Relaxed surfaces of YHfN (R-3m)

Miller indices refer to the conventional cell with roughly a = 3.3 Å, c = 32.4 Å. A slab's termination, or an adsorbate's site, needn't be the most stable one. Unless it was free, the lattice is the bulk crystal's, which may come from another functional.

A (0001) slab (2 Hf, 2 N and 2 Y atoms), relaxed in r2SCAN:
6
Lattice="3.351 0 0 -1.6755 2.902 0 0 0 23.121" pbc="T T F"
Y 0 0 7.63
N 0 1.935 9.102
Hf 1.675 0.967 10.226
Hf 0 0 12.895
N 0 1.935 14.019
Y 1.675 0.967 15.491

A (10-14) slab (10 Hf, 10 N and 10 Y atoms), relaxed in r2SCAN:
30
Lattice="3.351 0 0 0 11.7334 0 0 0 29.0413" pbc="T T F"
N 0 0.045 8.329
Y 1.675 1.477 8.308
Hf 0 9.72 8.333
Y 1.675 6.572 8.986
N 0 7.864 9.864
Hf 0 11.698 10.56
N 1.675 1.387 10.709
Hf 1.675 9.102 10.792
Y 0 3.122 11.085
Y 0 6.83 12.104
N 1.675 8.448 12.884
Hf 1.675 0.954 13.002
Hf 0 9.9 13.412
N 0 2.419 13.467
Y 1.675 4.041 13.954
Y 1.675 7.693 15.087
Hf 0 1.833 15.629
N 0 9.314 15.574
Hf 1.675 10.779 16.04
N 1.675 3.286 16.157
Y 0 4.903 16.938
Y 0 8.611 17.956
Hf 1.675 2.631 18.249
N 1.675 10.346 18.333
Hf 0 0.035 18.482
N 0 3.87 19.178
Y 1.675 5.161 20.056
Hf 0 2.014 20.708
Y 1.675 10.256 20.734
N 0 11.689 20.712

A (1 0 -1 10) slab (10 Hf, 10 N and 10 Y atoms), relaxed in r2SCAN:
30
Lattice="3.351 0 0 0 14.7063 0 0 0 25.5448" pbc="T T F"
Y 0 4.736 7.601
N 1.675 3.038 7.957
Hf 0 1.706 8.228
Y 1.675 10.659 8.933
N 0 12.272 8.958
Hf 1.675 13.789 9.143
Y 1.675 6.799 9.675
N 0 5.113 9.956
Hf 1.675 3.591 10.174
Hf 0 0.972 11.197
N 1.675 14.157 11.306
Y 0 12.384 11.396
Y 0 8.765 11.883
N 1.675 7.069 12.083
Hf 0 5.516 12.193
Hf 1.675 2.899 13.352
N 0 1.346 13.462
Y 1.675 14.356 13.662
Y 1.675 10.737 14.149
N 0 8.965 14.239
Hf 1.675 7.443 14.348
Hf 0 4.824 15.37
N 1.675 3.302 15.589
Y 0 1.616 15.869
Hf 0 9.332 16.401
N 1.675 10.849 16.587
Y 0 12.462 16.612
Hf 1.675 6.709 17.317
N 0 5.377 17.588
Y 1.675 3.679 17.944

A (10-17) slab (10 Hf, 10 N and 10 Y atoms), relaxed in r2SCAN:
30
Lattice="3.351 0 0 -1.6755 12.9828 0 0 0 25.7554" pbc="T T F"
Y 1.675 4.74 7.73
Y 1.675 0.721 7.874
Hf 0 10.593 7.931
N 1.675 11.967 7.891
N 0 6.347 7.991
Hf 1.675 7.814 8.393
Hf 1.675 12.092 10.186
N 1.675 0.642 10.263
Y 0 2.338 10.291
Y 0 6.039 10.417
N 1.675 7.814 10.571
Hf 0 9.347 10.719
Hf 1.675 0.613 12.548
N 0 2.148 12.724
Y 1.675 3.829 12.863
Y 1.675 7.64 12.893
N 0 9.321 13.031
Hf 1.675 10.856 13.207
Hf 0 2.122 15.036
N 1.675 3.655 15.185
Y 0 5.431 15.339
Y 0 9.131 15.464
N 1.675 10.828 15.492
Hf 0 12.36 15.569
Hf 1.675 3.655 17.363
Hf 0 0.876 17.824
N 0 5.122 17.764
Y 1.675 10.748 17.881
N 0 12.485 17.864
Y 1.675 6.729 18.026

A (11-29) slab (14 Hf, 14 N and 14 Y atoms), relaxed in r2SCAN:
42
Lattice="5.8041 0 0 -0.9673 12.1641 0 0 0 27.6863" pbc="T T F"
Y 0.26 7.251 7.623
N 2.087 7.786 8.572
Hf 3.78 8.836 9.053
Y 2.987 5.781 9.159
N 4.895 7.134 9.783
Hf 0.14 11.049 9.952
Y 4.553 1.246 10.255
N 1.816 12.13 10.411
Hf 1.025 8.13 10.486
Y 0.062 5.08 10.66
N 2.015 6.313 11.298
Hf 2.896 10.516 11.421
N 4.801 11.719 11.653
Hf 3.947 7.415 11.868
Y 1.857 0.852 12.292
Y 2.995 4.341 12.252
N 4.93 5.642 12.803
Hf -0.053 9.903 12.904
Hf 1.035 6.749 13.327
N 1.872 11.046 13.337
Y 4.792 0.167 13.821
Y 0.045 3.689 13.866
N 1.997 4.974 14.35
Hf 2.834 9.272 14.359
Hf 3.923 6.117 14.782
N 4.743 10.378 14.883
Y 2.979 3.004 15.395
Y 0.874 11.679 15.434
Hf -0.078 8.605 15.819
N 4.872 4.301 16.034
Hf 0.974 5.504 16.266
N 1.855 9.707 16.389
Y 3.808 10.94 17.027
Hf 2.845 7.89 17.201
N 2.054 3.89 17.275
Y 0.284 2.61 17.432
Hf 3.73 4.972 17.734
N 4.778 8.886 17.903
Y 0.882 10.239 18.528
Hf 0.089 7.184 18.633
N 1.782 8.234 19.114
Y 3.61 8.769 20.064

A (2 1 -3 13) slab (22 Hf, 22 N and 22 Y atoms), relaxed in r2SCAN:
66
Lattice="8.8659 0 0 -1.8998 12.0537 0 0 0 26.7839" pbc="T T F"
Y 1.722 11.069 7.511
N -0.229 10.428 8.088
Hf 6.964 9.242 8.341
Y 0.567 0.269 8.629
Y 1.477 4.226 8.805
Hf 4.857 6.817 8.888
N 3.096 5.726 9.02
N 5.728 10.815 8.978
Hf 3.925 9.62 9.267
Y 6.269 0.657 9.554
Y 7.066 4.565 9.723
N 2.479 11.229 9.773
N 0.15 5.788 9.891
Hf 1.876 7.178 9.959
Hf 0.544 10.09 10.186
Y 3.166 1.123 10.554
N 5.702 6.254 10.806
Hf 7.618 7.527 10.802
N -0.68 11.808 10.851
Y 3.832 4.803 11.058
Hf 6.295 10.552 11.148
Y -0.029 1.654 11.579
N 6.916 0.171 11.833
Hf 4.463 7.977 11.821
N 2.556 6.682 11.948
Hf 3.114 10.953 12.017
Y 0.624 5.226 12.119
Y 5.669 2.02 12.606
N 3.756 0.611 12.838
Hf 1.271 8.373 12.812
N -0.605 7.108 12.922
Hf -0.034 11.429 13.027
Y 6.342 5.686 13.057
Y 2.523 2.475 13.727
Hf 7 8.786 13.757
N 0.605 1.053 13.862
N 5.11 7.55 13.946
Hf 5.695 11.842 13.972
Y 3.197 6.141 14.178
Y 8.242 2.935 14.665
N 6.31 1.479 14.836
Hf 3.852 9.261 14.767
Hf 4.403 0.184 14.962
N 1.949 7.99 14.951
Y 0.029 6.507 15.205
Hf 0.671 9.663 15.636
Y 5.034 3.358 15.726
N -1.22 8.407 15.933
Hf 1.247 0.634 15.982
N 3.164 1.907 15.978
Y 5.7 7.038 16.23
Hf 6.422 10.125 16.598
Hf 6.99 0.983 16.825
N -0.15 2.373 16.893
N 4.488 8.986 17.011
Y 1.8 3.596 17.061
Y 2.597 7.504 17.23
Hf 3.041 10.595 17.517
N 5.77 2.435 17.764
N 1.238 9.4 17.806
Hf 4.009 1.344 17.896
Y 7.389 3.935 17.979
Y -0.567 7.892 18.155
Hf 0.002 10.972 18.443
N 7.195 9.786 18.696
Y 5.244 9.146 19.273

A (0 1 -1 11) slab (10 Hf, 10 N and 10 Y atoms), relaxed in r2SCAN with the first 14 atoms held:
30
Lattice="3.351 0 0 1.6755 15.3599 0 0 0 29.2141" pbc="T T F"
Y 1.675 0.424 12.247
Y 3.351 10.755 12.782
N 3.351 8.39 13.193
Hf 3.351 2.963 13.344
Hf 3.351 6.206 13.777
N 3.351 0.778 13.929
Y 1.675 13.773 14.34
Y 1.675 8.745 14.874
N 1.675 6.38 15.286
Hf 1.675 0.952 15.437
Hf 1.675 4.196 15.87
N 3.351 14.128 16.021
Y 3.351 11.763 16.432
Y 3.351 6.734 16.967
Y 1.675 4.593 8.003
N 1.675 6.736 8.124
Hf 3.351 7.01 9.254
N 3.351 4.856 9.744
Y 3.351 2.478 10.094
Hf 1.675 4.983 11.298
N 1.675 2.829 11.849
Hf 1.675 8.086 11.851
N 3.351 4.33 17.365
Hf 1.675 14.432 17.363
Hf 3.351 2.176 17.916
Y 1.675 4.68 19.12
N 1.675 2.303 19.47
Hf 1.675 0.148 19.96
N 3.351 0.423 21.09
Y 3.351 2.565 21.211

A (10-14) slab (10 Hf, 10 N and 10 Y atoms), relaxed in r2SCAN:
30
Lattice="3.351 0 0 0 11.7334 0 0 0 28.2458" pbc="T T F"
Y 0 7.126 7.406
N 1.675 8.584 8.033
Hf 0 9.883 8.799
Hf 1.675 0.943 8.941
N 0 2.287 9.201
Y 1.675 4.008 9.476
Y 1.675 7.642 10.322
N 0 9.359 10.909
Hf 1.675 10.833 11.391
Hf 0 1.889 11.457
N 1.675 3.36 11.868
Y 0 4.974 12.316
Y 0 8.675 13.13
N 1.675 10.294 13.626
Hf 0 0.039 14.131
Hf 1.675 2.832 14.115
N 0 4.31 14.62
Y 1.675 5.93 15.115
Y 1.675 9.631 15.93
N 0 11.244 16.378
Hf 1.675 0.982 16.789
Hf 0 3.771 16.855
N 1.675 5.245 17.337
Y 0 6.962 17.924
Y 0 10.597 18.77
N 1.675 0.584 19.045
Hf 0 1.928 19.305
Hf 1.675 4.722 19.447
N 0 6.02 20.213
Y 1.675 7.479 20.84

A (2 1 -3 10) slab (20 Hf, 20 N and 20 Y atoms), relaxed in r2SCAN:
60
Lattice="8.8659 0 0 1.2666 11.6649 0 0 0 25.3898" pbc="T T F"
Y 6.166 0.797 7.464
N 5.492 11.64 7.946
Y 7.144 5.37 8.13
Hf 3.828 10.407 8.09
N 8.768 6.843 8.446
Hf 1.682 7.928 8.43
Y 3.083 1.792 8.661
N 1.304 0.235 8.861
Hf 9.638 10.699 9.041
Y 3.879 5.644 9.085
N 5.844 6.833 9.345
Hf 7.568 8.195 9.526
Y 8.826 2.084 9.631
N 6.93 0.611 9.687
Hf 6.259 11.098 9.994
N 2.533 7.203 10.304
Y 0.654 5.717 10.395
Hf 4.453 8.488 10.416
Y 5.717 2.497 10.635
N 3.756 1.066 10.823
Hf 3.128 11.444 11.007
Hf 1.29 8.814 11.44
Y 6.314 6.051 11.507
N 8.243 7.512 11.458
Y 2.518 2.851 11.768
Hf 7.557 0.127 11.918
N 0.591 1.39 11.864
Y 3.18 6.448 12.51
N 5.101 7.86 12.484
Hf 6.964 9.124 12.47
Hf 4.435 0.478 12.92
N 6.298 1.742 12.906
Y 8.219 3.154 12.88
N 1.942 8.212 13.526
Hf 3.842 9.475 13.471
Y 8.881 6.751 13.622
Hf 1.243 0.788 13.95
N 3.156 2.09 13.932
Y 5.085 3.551 13.882
Hf 9.538 9.823 14.382
N 7.642 8.536 14.567
Y 5.682 7.105 14.754
Hf 6.946 1.114 14.974
Y 1.879 3.885 14.995
N 8.866 2.399 15.086
Hf 6.407 10.169 15.396
N 4.469 8.991 15.702
Y 2.572 7.518 15.759
Hf 3.831 1.407 15.863
N 5.555 2.769 16.045
Y 7.52 3.958 16.305
Hf 3.027 10.568 16.349
N 1.229 9.367 16.529
Y 8.316 7.81 16.729
N 2.631 2.759 16.944
Hf 0.851 1.674 16.96
Y 4.254 4.232 17.26
Hf 8.837 10.86 17.3
N 7.173 9.627 17.444
Y 5.233 8.805 17.926

A (1 1 -2 12) slab (16 Hf, 16 N and 16 Y atoms), relaxed in r2SCAN with the first 24 atoms held:
48
Lattice="5.8041 0 0 1.9347 12.9467 0 0 0 29.3833" pbc="T T F"
Hf 3.869 6.614 11.858
Y 2.902 3.53 11.951
N 4.837 10.74 12.397
N 4.837 4.745 12.686
Y 6.771 11.956 13.132
Hf 5.804 8.872 13.224
Hf 0.967 5.746 13.292
Y 5.804 2.662 13.384
N 1.935 9.873 13.83
N 1.935 3.878 14.119
Y 3.869 11.089 14.566
Hf 3.869 4.879 14.725
Hf 2.902 8.004 14.658
Y 2.902 1.795 14.818
N 4.837 9.006 15.264
N 4.837 3.01 15.553
Y 6.771 10.221 15.999
Hf 5.804 7.137 16.092
Hf 0.967 4.012 16.159
Y 5.804 0.928 16.251
N 1.935 8.138 16.697
N 1.935 2.143 16.987
Y 3.869 9.354 17.433
Hf 2.902 6.27 17.525
Y 6.018 6.913 7.657
N 2.041 7.396 8.668
Y 2.914 5.331 9.003
Hf 3.748 8.366 9.268
N 4.846 6.594 9.795
Y 5.809 4.436 10.414
Hf 5.951 10.44 10.529
Hf 6.779 7.476 10.595
N 1.852 11.416 11.12
N 1.943 5.6 11.223
Y 3.638 12.705 11.178
Hf 2.925 9.671 11.879
Hf 3.846 3.213 17.504
Y 3.133 0.178 18.205
N 4.829 7.283 18.16
N 4.919 1.467 18.263
Hf 5.797 5.408 18.788
Hf 0.821 2.444 18.855
Y 6.767 8.447 18.97
N 1.926 6.289 19.589
Hf 3.023 4.518 20.115
Y 3.857 7.552 20.381
N 4.73 5.487 20.715
Y 6.557 5.971 21.727

A (1 1 -2 12) slab (24 Hf, 24 N and 24 Y atoms), relaxed in r2SCAN with the first 24 atoms held:
72
Lattice="5.8041 0 0 1.9347 12.9467 0 0 0 35.1174" pbc="T T F"
Hf 3.869 4.879 14.725
Y 2.902 1.795 14.818
N 4.837 9.006 15.264
N 4.837 3.01 15.553
Y 6.771 10.221 15.999
Hf 5.804 7.137 16.092
Hf 0.967 4.012 16.159
Y 5.804 0.928 16.251
N 1.935 8.138 16.697
N 1.935 2.143 16.987
Y 3.869 9.354 17.433
Hf 2.902 6.27 17.525
Hf 3.869 3.144 17.592
Y 2.902 0.06 17.685
N 4.837 7.271 18.131
N 4.837 1.276 18.42
Y 6.771 8.487 18.866
Hf 0.967 2.277 19.026
Hf 5.804 5.402 18.959
Y 1.935 12.14 19.118
N 1.935 6.404 19.564
N 1.935 0.408 19.854
Y 3.869 7.619 20.3
Hf 2.902 4.535 20.392
Y 6.048 6.927 7.697
N 2.067 7.375 8.72
Y 2.947 5.311 9.028
Hf 3.777 8.332 9.326
N 4.874 6.561 9.842
Y 5.846 4.401 10.405
Hf 5.963 10.411 10.509
Hf 6.808 7.447 10.649
N 1.845 11.402 11.114
Y 3.613 12.706 11.113
N 1.977 5.56 11.244
Y 2.936 3.464 11.924
Hf 3.913 6.535 11.93
Hf 2.922 9.674 11.897
N 4.838 10.815 12.294
N 4.876 4.694 12.667
Y 6.719 12.029 13.094
Hf 0.991 5.705 13.3
Hf 5.794 8.84 13.29
Y 5.835 2.636 13.36
N 1.916 9.917 13.857
N 1.955 3.852 14.101
Y 3.87 11.13 14.508
Hf 2.894 7.997 14.66
Hf 3.877 1.417 20.458
Y 4.836 11.231 20.609
N 4.816 5.562 21.016
N 6.79 12.444 21.26
Hf 0.978 0.574 21.827
Hf 5.78 3.709 21.817
Y 6.741 6.778 21.758
Y 1.987 10.332 22.023
N 1.896 4.72 22.451
N 3.868 11.546 22.823
Hf 2.858 2.879 23.188
Y 3.836 5.95 23.193
Hf 5.785 12.687 23.22
N 4.795 3.854 23.874
Y 5.094 9.655 24.005
N 6.861 10.959 24.003
Hf 5.768 1.967 24.469
Hf 2.743 11.95 24.609
Y 0.925 5.013 24.712
N 1.898 2.853 25.276
Hf 2.995 1.083 25.791
Y 3.824 4.103 26.09
N 4.705 2.039 26.398
Y 0.724 2.487 27.42

A (01-18) slab (10 Hf, 10 N and 10 Y atoms), relaxed in r2SCAN:
30
Lattice="3.351 0 0 0 13.5126 0 0 0 30.0469" pbc="T T F"
N 0 11.845 8.173
Y 0 9.706 8.32
Hf 1.675 12.259 9.265
N 1.675 10.161 10.001
Y 1.675 7.832 10.641
Hf 0 10.491 11.535
Hf 0 0.016 11.742
Y 1.675 2.718 11.797
N 0 8.4 12.328
N 1.675 0.561 13.028
Y 0 6.057 13.045
Hf 1.675 8.783 13.787
Hf 1.675 12.034 13.975
Y 0 1.264 14.556
N 1.675 6.69 14.624
N 0 12.458 15.423
Y 1.675 4.371 15.491
Hf 0 7.114 16.072
Hf 0 10.365 16.26
N 0 5.074 17.019
Y 1.675 13.091 17.002
N 1.675 10.748 17.719
Y 0 2.918 18.25
Hf 1.675 5.619 18.304
Hf 1.675 8.657 18.512
Y 0 11.316 19.406
N 0 8.987 20.046
Hf 0 6.889 20.781
Y 1.675 9.442 21.727
N 1.675 7.303 21.874

A (01-18) slab (16 Hf, 16 N and 16 Y atoms), relaxed in r2SCAN:
48
Lattice="3.351 0 0 0 13.5126 0 0 0 37.1838" pbc="T T F"
N 0 11.747 8.151
Y 0 9.614 8.334
Hf 1.675 12.179 9.237
N 1.675 10.094 10.007
Y 1.675 7.773 10.697
Hf 0 10.454 11.542
Hf 0 0.01 11.678
Y 1.675 2.743 11.755
N 0 8.37 12.359
N 1.675 0.571 12.967
Y 0 6.054 13.124
Hf 1.675 8.752 13.826
Hf 1.675 12.032 13.911
Y 0 1.295 14.474
N 1.675 6.707 14.733
N 0 12.46 15.346
Y 1.675 4.456 15.518
Hf 0 7.117 16.213
Hf 0 10.348 16.206
Y 1.675 13.056 16.914
N 0 5.068 17.143
N 1.675 10.769 17.663
Y 0 2.8 17.906
Hf 1.675 5.468 18.597
Hf 1.675 8.694 18.587
Y 0 11.361 19.277
N 1.675 3.393 19.521
N 0 9.094 20.04
Y 1.675 1.106 20.27
Hf 0 3.814 20.978
Hf 0 7.045 20.971
Y 1.675 9.706 21.665
N 0 1.702 21.838
N 1.675 7.455 22.451
Y 0 12.866 22.71
Hf 1.675 2.13 23.273
Hf 1.675 5.41 23.357
Y 0 8.108 24.06
N 1.675 0.078 24.217
N 0 5.792 24.824
Y 1.675 11.419 25.428
Hf 0 0.639 25.506
Hf 0 3.708 25.642
Y 1.675 6.388 26.486
N 1.675 4.068 27.176
Hf 1.675 1.982 27.947
Y 0 4.547 28.85
N 0 2.414 29.032

A (1 0 -1 34) slab (22 Hf, 22 N and 22 Y atoms), relaxed in r2SCAN with the first 32 atoms held:
66
Lattice="3.351 0 0 0 34.7049 0 0 0 27.652" pbc="T T F"
N 0 15.2 11.466
N 1.675 34.564 11.554
Hf 1.675 3.9 11.68
Y 1.675 30.444 11.666
Hf 1.675 13.91 12.267
Y 1.675 22.07 12.281
N 1.675 17.95 12.393
N 0 2.609 12.481
Hf 0 6.65 12.607
Y 0 33.194 12.592
Hf 0 16.66 13.193
Y 0 24.821 13.208
N 0 20.7 13.319
N 1.675 5.36 13.407
Y 1.675 1.239 13.518
Hf 1.675 9.4 13.533
Hf 1.675 19.41 14.119
Y 1.675 27.571 14.134
N 1.675 23.451 14.245
N 0 8.11 14.333
Y 0 3.989 14.444
Hf 0 12.15 14.459
Hf 0 22.16 15.045
Y 0 30.321 15.06
N 0 26.201 15.171
N 1.675 10.86 15.259
Y 1.675 6.74 15.371
Hf 1.675 14.901 15.385
Hf 1.675 24.91 15.972
Y 1.675 33.071 15.986
N 1.675 28.951 16.098
N 0 13.61 16.186
Y 0 8.197 7.694
Y 1.675 10.997 8.496
N 1.675 6.849 8.801
Hf 0 30.482 9.051
Y 0 13.813 9.483
Hf 0 5.783 9.638
N 0 9.663 9.593
N 1.675 29.078 9.613
Hf 1.675 33.138 9.847
Y 1.675 16.574 10.41
Hf 1.675 8.439 10.457
N 1.675 12.442 10.544
Y 0 27.703 10.502
N 0 31.904 10.626
Hf 0 1.177 10.769
Hf 0 11.158 11.297
Y 0 19.322 11.338
Y 0 9.488 16.314
Hf 0 17.652 16.355
Hf 0 27.633 16.883
N 0 31.611 17.026
N 1.675 16.368 17.108
Y 0 1.107 17.15
Y 1.675 12.236 17.242
Hf 1.675 20.371 17.195
Hf 1.675 30.377 17.805
Hf 0 23.028 18.014
N 1.675 34.437 18.039
N 0 19.147 18.059
Y 0 14.997 18.169
Hf 0 33.033 18.601
N 1.675 21.962 18.851
Y 1.675 17.814 19.156
Y 0 20.613 19.958

A (1 1 -2 12) slab (16 Hf, 16 N and 16 Y atoms), relaxed in r2SCAN:
48
Lattice="5.8041 0 0 1.9347 12.9467 0 0 0 27.9498" pbc="T T F"
Y 6.024 6.99 7.684
N 2.047 7.239 8.701
Y 3.005 5.251 9.024
Hf 3.087 11.299 9.061
Hf 3.712 8.318 9.308
N 4.798 12.197 9.593
Y 4.618 0.628 9.759
N 4.909 6.536 9.816
Y 5.854 4.394 10.442
Hf 5.797 10.491 10.485
Hf 6.823 7.427 10.644
N 1.923 11.628 10.838
N 2.006 5.545 11.242
Y 3.847 12.877 11.639
Y 2.973 3.467 11.909
Hf 3.934 6.57 11.926
Hf 2.882 9.726 11.862
N 4.84 10.799 12.414
N 4.899 4.679 12.65
Y 6.793 12.037 13.05
Hf 1.013 5.698 13.312
Hf 5.771 8.905 13.264
Y 5.839 2.606 13.382
N 1.882 9.945 13.884
N 1.988 3.806 14.066
Hf 2.856 8.052 14.638
Y 3.834 11.145 14.568
Hf 3.903 4.845 14.685
Y 2.881 1.714 14.9
N 4.775 9.072 15.299
N 4.834 2.952 15.536
Hf 5.74 7.181 16.024
Y 6.7 10.283 16.04
Hf 0.987 4.024 16.087
Y 5.826 0.874 16.311
N 1.863 8.206 16.707
N 1.946 2.123 17.112
Hf 2.851 6.324 17.305
Hf 3.877 3.26 17.465
Y 3.819 9.357 17.507
N 4.764 7.215 18.134
Y 3.121 0.176 18.191
N 4.876 1.554 18.357
Hf 5.961 5.433 18.641
Hf 0.782 2.451 18.889
Y 6.668 8.5 18.926
N 1.823 6.512 19.249
Y 3.65 6.761 20.266

A (11-26) slab (14 Hf, 14 N and 14 Y atoms), relaxed in r2SCAN:
42
Lattice="5.8041 0 0 1.9347 11.5728 0 0 0 27.1869" pbc="T T F"
Y 6.081 7.568 7.501
N 2.096 8.226 8.364
Hf 3.78 9.345 8.705
Y 2.99 6.33 9.232
Hf 4.017 0.079 9.343
Y 1.678 2.413 9.342
N 4.898 7.739 9.638
N 5.694 1.207 9.668
Hf 6.82 8.834 10.221
Y 5.879 5.84 10.793
Hf 2.896 11.296 10.873
N 2.876 0.954 10.957
N 2.01 7.149 11.27
Y 4.773 2.327 11.421
Hf 3.949 8.304 11.692
Hf 5.757 10.884 12.424
Y 2.949 5.342 12.483
N 5.752 0.509 12.701
N 4.915 6.686 12.871
Y 1.909 1.832 13.018
Hf 6.823 7.851 13.23
Hf 2.85 10.444 13.957
Y 5.83 4.889 14.169
N 2.824 0.035 14.316
N 1.986 6.213 14.485
Y 4.789 1.379 14.704
Hf 3.916 7.411 14.763
Hf 5.725 9.99 15.495
Y 2.966 4.394 15.766
N 7.663 11.145 15.917
N 4.863 5.767 16.23
Hf 6.778 6.998 16.314
Y 1.86 0.881 16.394
Hf 2.853 9.46 16.966
N 2.045 5.515 17.519
N 4.775 10.555 17.549
Y 6.061 4.308 17.845
Hf 3.722 6.642 17.844
Y 4.749 0.391 17.955
Hf 5.893 8.95 18.482
N 1.773 10.068 18.823
Y 3.593 10.726 19.686

A (01-15) slab (10 Hf, 10 N and 10 Y atoms), relaxed in r2SCAN with the first 20 atoms held:
30
Lattice="3.351 0 0 1.6755 12.087 0 0 0 33.5005" pbc="T T F"
Hf 1.675 10.2 12.402
Y 3.351 4.245 12.969
Hf 1.675 7.007 13.119
N 3.351 10.885 13.757
N 1.675 5.16 14.424
Hf 3.351 9.038 15.062
Y 1.675 11.8 15.212
Y 1.675 3.084 15.629
Hf 3.351 5.845 15.779
N 1.675 9.724 16.417
N 3.351 3.999 17.084
Hf 1.675 7.877 17.722
Y 3.351 10.639 17.872
Y 3.351 1.923 18.288
Hf 1.675 4.684 18.438
N 3.351 8.562 19.076
N 1.675 2.837 19.743
Hf 3.351 6.716 20.381
Y 1.675 9.477 20.531
Hf 3.351 3.523 21.098
Y 3.351 7.113 7.781
N 1.675 7.716 9.217
Y 1.675 5.418 10.206
Hf 3.351 8.16 10.648
N 3.351 6.313 11.793
N 1.675 7.409 21.708
Hf 1.675 5.563 22.853
Y 3.351 8.305 23.294
N 3.351 6.006 24.284
Y 1.675 6.61 25.719

A (21-34) slab (20 Hf, 20 N and 20 Y atoms), relaxed in r2SCAN:
60
Lattice="8.8659 0 0 -1.2666 11.1732 0 0 0 25.8755" pbc="T T F"
Y 0.16 7.502 7.502
Y 1.737 3.486 8.127
N 1.799 8.866 8.051
Hf 3.583 9.933 8.243
Hf 7.017 1.258 8.36
Y 5.782 7.626 8.38
N -0.185 2.51 8.472
N 7.72 8.73 8.932
Hf 3.943 1.355 9.353
N 5.747 2.555 9.402
Y 7.5 4.173 9.442
Hf 0.61 9.985 9.378
Y 2.561 7.371 9.73
N 4.441 8.87 9.942
N 2.504 2.774 10.279
Hf 6.358 10.108 10.289
Hf 0.566 1.58 10.351
Y 4.404 4.225 10.501
Y -0.657 7.481 10.892
N 1.277 8.942 11.134
Hf 6.308 1.7 11.421
Hf 3.191 10.213 11.356
N 8.19 2.979 11.506
Y 1.293 4.378 11.647
Y 5.071 7.668 11.944
N 6.987 9.07 12.183
Hf 3.142 1.853 12.39
Hf -0.002 10.326 12.427
N 5.029 3.114 12.582
Y 6.944 4.533 12.792
Y 1.921 7.788 13.084
N 3.837 9.208 13.293
Hf 0.002 1.996 13.448
Hf 5.723 10.468 13.485
N 1.878 3.252 13.692
Y 3.795 4.654 13.932
Y 7.573 7.943 14.228
N 0.675 9.342 14.369
Hf 5.675 2.109 14.52
Hf 2.558 10.622 14.455
N 7.589 3.38 14.742
Y 0.657 4.841 14.983
Y 4.462 8.097 15.374
Hf -0.566 10.742 15.524
Hf 2.508 2.214 15.586
N 6.362 9.547 15.596
N 4.425 3.452 15.934
Y 6.305 4.95 16.146
Y 1.366 8.149 16.434
Hf 8.256 2.337 16.497
N 3.119 9.766 16.473
Hf 4.923 10.967 16.523
N 1.146 3.592 16.943
N 0.185 9.812 17.404
Y 3.084 4.696 17.496
Hf 1.848 11.064 17.516
Hf 5.282 2.389 17.633
Y 7.128 8.836 17.749
N 7.067 3.456 17.824
Y -0.16 4.819 18.373

A (1 0 -1 31) slab (22 Hf, 22 N and 22 Y atoms), relaxed in r2SCAN with the first 30 atoms held:
66
Lattice="3.351 0 0 -1.6755 31.9681 0 0 0 27.9995" pbc="T T F"
Hf 1.675 4.497 11.551
N 0 15.799 11.664
Y 0 19.92 11.672
N 0 3.184 12.313
Y 1.675 31.03 12.305
Hf 1.675 14.486 12.427
Hf 0 7.219 12.556
N 1.675 18.521 12.67
Y 1.675 22.643 12.678
Y 1.675 1.784 13.311
N 1.675 5.906 13.319
Hf 0 17.208 13.432
Hf 1.675 9.941 13.562
N 0 21.243 13.675
Y 0 25.365 13.683
Y 0 4.507 14.316
N 0 8.629 14.324
Hf 1.675 19.93 14.438
Hf 0 12.664 14.567
N 1.675 23.965 14.681
Y 1.675 28.087 14.689
Y 1.675 7.229 15.322
N 1.675 11.351 15.33
Hf 0 22.652 15.443
Hf 1.675 15.386 15.573
N 0 26.688 15.686
Y 0 30.809 15.695
Y 0 9.951 16.327
N 0 14.073 16.335
Hf 1.675 25.375 16.449
Y 0 8.909 7.688
Y 1.675 11.684 8.575
Hf 1.675 28.379 8.749
N 1.675 7.531 8.759
N 0 26.959 9.273
Hf 0 6.443 9.566
N 0 10.316 9.631
Y 0 14.47 9.641
Hf 0 30.996 9.585
Y 1.675 25.548 10.088
N 1.675 29.744 10.355
Hf 1.675 9.07 10.462
Hf 0 1.799 10.556
Y 1.675 17.204 10.648
N 1.675 13.069 10.662
N 1.675 0.497 11.28
Hf 0 11.762 11.379
Y 0 28.239 11.393
Y 0 1.632 16.606
Hf 0 18.11 16.62
N 1.675 29.375 16.719
N 1.675 16.802 17.338
Y 1.675 12.668 17.352
Hf 0 28.073 17.444
Hf 1.675 20.802 17.537
N 1.675 0.127 17.644
Y 1.675 4.324 17.911
Y 0 15.401 18.358
N 0 19.555 18.369
Hf 0 23.428 18.433
Hf 1.675 30.844 18.415
N 0 2.913 18.727
N 1.675 22.341 19.24
Hf 1.675 1.492 19.25
Y 1.675 18.188 19.425
Y 0 20.963 20.311
